Relaxed structures: Pnma PdSi(101) on I-42d MgGeAs2(001)

5 cells of PdSi(101) on 4 of MgGeAs2(001), with [10-1] along [110]; the film is strained by +1.1% and −1.4% in the plane and +0.5% along its normal. The learned potential PET-MAD placed the film on the substrate, for up to three pairs of terminations. DFT then relaxed up to 6 Å on each side of the interface, with the rest of the substrate held and the rest of the film rigid, and the same atoms of each slab alone.

The interface (64 As, 32 Ge, 32 Mg, 60 Pd and 60 Si atoms), relaxed in r2SCAN+rVV10:
248
Lattice="5.9442 5.9442 0 -11.8884 11.8884 0 0 0 48" pbc="T T F"
As -2.262 4.065 7.097
As 3.683 4.065 7.097
As -8.206 10.009 7.097
As -2.262 10.009 7.097
Mg -0.21 3.307 8.441
Mg -6.154 9.251 8.441
Mg -0.21 9.251 8.441
Mg -6.154 15.195 8.441
Ge -2.625 5.505 8.807
Ge 3.319 5.505 8.807
Ge -8.569 11.449 8.807
Ge -2.625 11.449 8.807
As -1.395 7.302 9.881
As 4.549 7.302 9.881
As -7.339 13.246 9.881
As -1.395 13.246 9.881
As -4.507 4.604 9.99
As 1.437 4.604 9.99
As -10.451 10.548 9.99
As -4.507 10.548 9.99
Mg -2.969 8.871 11.318
Mg 2.975 8.871 11.318
Mg -8.913 14.815 11.318
Mg -2.969 14.815 11.318
Ge 0.002 0.025 11.392
Ge -5.942 5.969 11.392
Ge 0.002 5.969 11.392
Ge -5.942 11.914 11.392
As 1.339 1.486 12.747
As -1.339 4.458 12.747
As -4.605 7.43 12.747
As 1.339 7.43 12.747
As -7.283 10.402 12.747
As -1.339 10.402 12.747
As -4.605 13.374 12.747
As -7.283 16.347 12.747
Ge 0 2.972 14.131
Mg -2.972 5.944 14.131
Mg 2.972 5.944 14.131
Ge -5.944 8.916 14.131
Ge 0 8.916 14.131
Mg -8.916 11.888 14.131
Mg -2.972 11.888 14.131
Ge -5.944 14.861 14.131
As -1.486 1.633 15.515
As 1.486 4.311 15.515
As -7.43 7.577 15.515
As -1.486 7.577 15.515
As -4.458 10.255 15.515
As 1.486 10.255 15.515
As -7.43 13.521 15.515
As -4.458 16.2 15.515
Mg 0 0 16.899
Ge -2.972 2.972 16.899
Ge 2.972 2.972 16.899
Mg -5.944 5.944 16.899
Mg 0 5.944 16.899
Ge -8.916 8.916 16.899
Ge -2.972 8.916 16.899
Mg -5.944 11.888 16.899
As -1.633 4.458 18.282
As 4.311 4.458 18.282
As -4.311 7.43 18.282
As 1.633 7.43 18.282
As -7.577 10.402 18.282
As -1.633 10.402 18.282
As -10.255 13.374 18.282
As -4.311 13.374 18.282
Mg 0 2.972 19.666
Ge -2.972 5.944 19.666
Ge 2.972 5.944 19.666
Mg -5.944 8.916 19.666
Mg 0 8.916 19.666
Ge -8.916 11.888 19.666
Ge -2.972 11.888 19.666
Mg -5.944 14.861 19.666
As -4.458 4.605 21.05
As 1.486 4.605 21.05
As -1.486 7.283 21.05
As 4.458 7.283 21.05
As -10.402 10.549 21.05
As -4.458 10.549 21.05
As -7.43 13.228 21.05
As -1.486 13.228 21.05
Ge 0 0 22.434
Mg -2.972 2.972 22.434
Mg 2.972 2.972 22.434
Ge -5.944 5.944 22.434
Ge 0 5.944 22.434
Mg -8.916 8.916 22.434
Mg -2.972 8.916 22.434
Ge -5.944 11.888 22.434
As 1.355 1.504 23.746
As -1.393 4.495 23.787
As -4.587 7.404 23.802
As 1.405 7.426 23.784
As -1.337 10.392 23.84
As -4.632 13.374 23.837
As -7.289 16.343 23.844
As -7.266 10.36 23.879
Ge 0.126 3.13 25.047
Mg 3.193 6.135 25.214
Ge 0.062 8.874 25.158
Mg -9.041 11.837 25.15
Mg -3.048 11.852 25.239
Mg -3.123 5.848 25.265
Ge -5.928 8.799 25.26
Ge -6.028 14.778 25.258
As 1.471 4.624 26.385
As -1.465 7.483 26.404
As -7.694 13.498 26.61
As -4.613 16.242 26.628
As -1.259 1.951 26.651
As -7.479 7.5 26.659
As -4.521 10.216 26.678
As 1.343 10.211 26.742
Ge 2.603 3.08 27.853
Ge -2.677 8.995 27.863
Mg -0.083 5.97 28.018
Ge -8.834 9.093 27.973
Mg -6.434 11.545 27.972
Ge -2.852 3.217 28.206
Mg -0.415 11.549 28.309
Mg -6.379 16.959 28.413
As 0.497 1.829 28.494
As -3.965 7.015 28.716
As -4.52 13.342 28.723
As 2.607 6.756 28.796
Pd 3.276 4.193 30.082
Pd -3.255 4.972 30.213
Pd -1.668 9.457 30.193
Pd -8.125 9.925 30.246
Pd -0.924 2.902 30.312
Pd -10.561 12.128 30.313
Pd 0.586 6.994 30.365
Pd -5.806 7.516 30.373
Pd -3.887 11.54 30.424
Pd -6.388 14.078 30.38
Si -1.807 6.941 30.468
Si -4.092 9.172 30.533
Si -8.741 13.722 30.507
Si 0.829 4.525 30.566
Si -6.375 11.59 30.654
Si 0.755 9.441 30.858
Si -3.862 14.111 30.94
Si -1.502 11.785 30.992
Si 3.248 7.124 31.052
Si -6.279 16.439 31.094
Si -0.147 1.264 31.932
Si -4.865 5.91 31.912
Si -9.649 10.709 31.947
Si -2.475 3.628 31.993
Si -7.308 8.403 31.951
Si 2.419 3.772 32.459
Si -2.394 8.529 32.475
Si -0.012 6.17 32.561
Si -4.743 10.898 32.589
Si -7.136 13.296 32.58
Pd 4.064 5.541 32.746
Pd -0.032 3.697 32.833
Pd -2.467 6.087 32.789
Pd 1.704 7.944 32.806
Pd -4.809 8.453 32.85
Pd -0.649 10.223 32.795
Pd -7.234 10.81 32.826
Pd -9.607 13.239 32.828
Pd -3.019 12.673 32.866
Pd -5.337 14.969 32.873
Pd -0.147 1.261 34.395
Pd -2.506 3.664 34.408
Pd 1.64 5.44 34.363
Pd -4.879 6.012 34.386
Pd -0.738 7.779 34.369
Pd -7.239 8.386 34.406
Pd -3.11 10.175 34.38
Pd -9.648 10.78 34.398
Pd -5.488 12.546 34.391
Pd -7.867 14.962 34.378
Si 3.342 7.159 34.643
Si 0.974 9.516 34.649
Si -1.379 11.872 34.631
Si -6.153 16.653 34.62
Si -3.745 14.264 34.683
Si -0.043 3.719 35.23
Si -2.42 6.097 35.23
Si -4.798 8.475 35.23
Si -7.176 10.852 35.23
Si -9.553 13.23 35.23
Si 2.519 3.931 36.126
Si 0.141 6.309 36.126
Si -2.237 8.687 36.126
Si -4.614 11.064 36.126
Si -6.992 13.442 36.126
Si 5.054 6.452 36.697
Si 2.676 8.83 36.697
Si 0.298 11.207 36.697
Si -2.079 13.585 36.697
Si -4.457 15.963 36.697
Pd 2.597 6.375 36.944
Pd 0.219 8.753 36.944
Pd -2.158 11.13 36.944
Pd -4.536 13.508 36.944
Pd -6.914 15.886 36.944
Pd 0.84 2.228 36.956
Pd -1.538 4.606 36.956
Pd -3.916 6.984 36.956
Pd -6.293 9.361 36.956
Pd -8.671 11.739 36.956
Pd -1.626 2.148 38.467
Pd 2.535 3.936 38.501
Pd -4.003 4.526 38.467
Pd 0.158 6.313 38.501
Pd -6.381 6.904 38.467
Pd -2.22 8.691 38.501
Pd -8.759 9.281 38.467
Pd -4.598 11.069 38.501
Pd -11.136 11.659 38.467
Pd -6.975 13.446 38.501
Si 0.118 3.894 38.831
Si -2.259 6.272 38.831
Si -4.637 8.65 38.831
Si -7.015 11.027 38.831
Si -9.392 13.405 38.831
Si 2.68 6.449 39.4
Si 0.302 8.826 39.4
Si -2.076 11.204 39.4
Si -4.454 13.582 39.4
Si -6.831 15.959 39.4
Si 5.228 6.627 40.377
Si 2.851 9.005 40.377
Si 0.473 11.383 40.377
Si -1.905 13.76 40.377
Si -4.283 16.138 40.377
Pd -0.627 3.152 40.947
Si 1.824 3.222 40.886
Pd -3.005 5.529 40.947
Si -0.554 5.6 40.886
Pd -5.383 7.907 40.947
Si -2.932 7.978 40.886
Pd -7.761 10.285 40.947
Si -5.309 10.355 40.886
Pd -10.138 12.662 40.947
Si -7.687 12.733 40.886
Pd 3.536 4.928 40.96
Pd 1.159 7.306 40.96
Pd -1.219 9.683 40.96
Pd -3.597 12.061 40.96
Pd -5.974 14.439 40.96

The strained slab of Pnma PdSi(101) alone (60 Pd and 60 Si atoms), relaxed in r2SCAN+rVV10:
120
Lattice="5.9442 5.9442 0 -11.8884 11.8884 0 0 0 24" pbc="T T F"
Pd -1.062 2.709 6.728
Pd 3.075 4.47 6.709
Pd -3.44 5.087 6.728
Pd 0.697 6.848 6.709
Pd -5.818 7.465 6.728
Pd -1.68 9.225 6.709
Pd -8.195 9.842 6.728
Pd -4.058 11.603 6.709
Pd -10.573 12.22 6.728
Pd -6.436 13.981 6.709
Si 0.646 4.419 6.782
Si -1.731 6.796 6.782
Si -4.109 9.174 6.782
Si -6.487 11.552 6.782
Si -8.864 13.929 6.782
Si 3.181 6.953 7.242
Si 0.804 9.331 7.242
Si -1.574 11.709 7.242
Si -3.952 14.086 7.242
Si -6.329 16.464 7.242
Si -0.218 1.176 8.273
Si -2.595 3.554 8.273
Si -4.973 5.931 8.273
Si -7.351 8.309 8.273
Si -9.728 10.687 8.273
Si 2.349 3.743 8.852
Si -0.029 6.12 8.852
Si -2.406 8.498 8.852
Si -4.784 10.876 8.852
Si -7.162 13.254 8.852
Pd -0.067 3.703 9.176
Pd 4.08 5.475 9.194
Pd -2.445 6.08 9.176
Pd 1.702 7.853 9.194
Pd -4.822 8.458 9.176
Pd -0.675 10.231 9.194
Pd -7.2 10.836 9.176
Pd -3.053 12.608 9.194
Pd -9.578 13.213 9.176
Pd -5.431 14.986 9.194
Pd -0.132 1.258 10.739
Pd -2.51 3.636 10.739
Pd 1.628 5.406 10.733
Pd -4.888 6.013 10.739
Pd -0.75 7.784 10.733
Pd -7.265 8.391 10.739
Pd -3.127 10.162 10.733
Pd -9.643 10.769 10.739
Pd -5.505 12.539 10.733
Pd -7.883 14.917 10.733
Si 3.35 7.12 10.959
Si 0.973 9.498 10.959
Si -1.405 11.876 10.959
Si -3.783 14.253 10.959
Si -6.16 16.631 10.959
Si -0.056 3.7 11.554
Si -2.434 6.077 11.554
Si -4.812 8.455 11.554
Si -7.189 10.833 11.554
Si -9.567 13.211 11.554
Si 2.505 3.912 12.449
Si 0.127 6.29 12.449
Si -2.25 8.667 12.449
Si -4.628 11.045 12.449
Si -7.006 13.422 12.449
Si 5.04 6.433 13.02
Si 2.662 8.81 13.02
Si 0.284 11.188 13.02
Si -2.093 13.566 13.02
Si -4.471 15.943 13.02
Pd 0.826 2.209 13.279
Pd -1.552 4.587 13.279
Pd 2.583 6.356 13.267
Pd -3.929 6.965 13.279
Pd 0.206 8.734 13.267
Pd -6.307 9.342 13.279
Pd -2.172 11.111 13.267
Pd -8.685 11.72 13.279
Pd -4.55 13.489 13.267
Pd -6.928 15.867 13.267
Pd -1.639 2.129 14.79
Pd 2.522 3.916 14.824
Pd -4.017 4.507 14.79
Pd 0.144 6.294 14.824
Pd -6.395 6.884 14.79
Pd -2.234 8.672 14.824
Pd -8.772 9.262 14.79
Pd -4.611 11.049 14.824
Pd -11.15 11.64 14.79
Pd -6.989 13.427 14.824
Si 0.105 3.875 15.154
Si -2.273 6.253 15.154
Si -4.651 8.63 15.154
Si -7.028 11.008 15.154
Si -9.406 13.386 15.154
Si 2.666 6.429 15.723
Si 0.288 8.807 15.723
Si -2.09 11.184 15.723
Si -4.467 13.562 15.723
Si -6.845 15.94 15.723
Si 5.215 6.608 16.7
Si 2.837 8.986 16.7
Si 0.459 11.363 16.7
Si -1.919 13.741 16.7
Si -4.296 16.119 16.7
Si 1.81 3.203 17.209
Si -0.568 5.581 17.209
Si -2.946 7.958 17.209
Si -5.323 10.336 17.209
Si -7.701 12.714 17.209
Pd -0.641 3.132 17.27
Pd 3.523 4.909 17.283
Pd -3.019 5.51 17.27
Pd 1.145 7.286 17.283
Pd -5.397 7.888 17.27
Pd -1.233 9.664 17.283
Pd -7.774 10.265 17.27
Pd -3.61 12.042 17.283
Pd -10.152 12.643 17.27
Pd -5.988 14.419 17.283
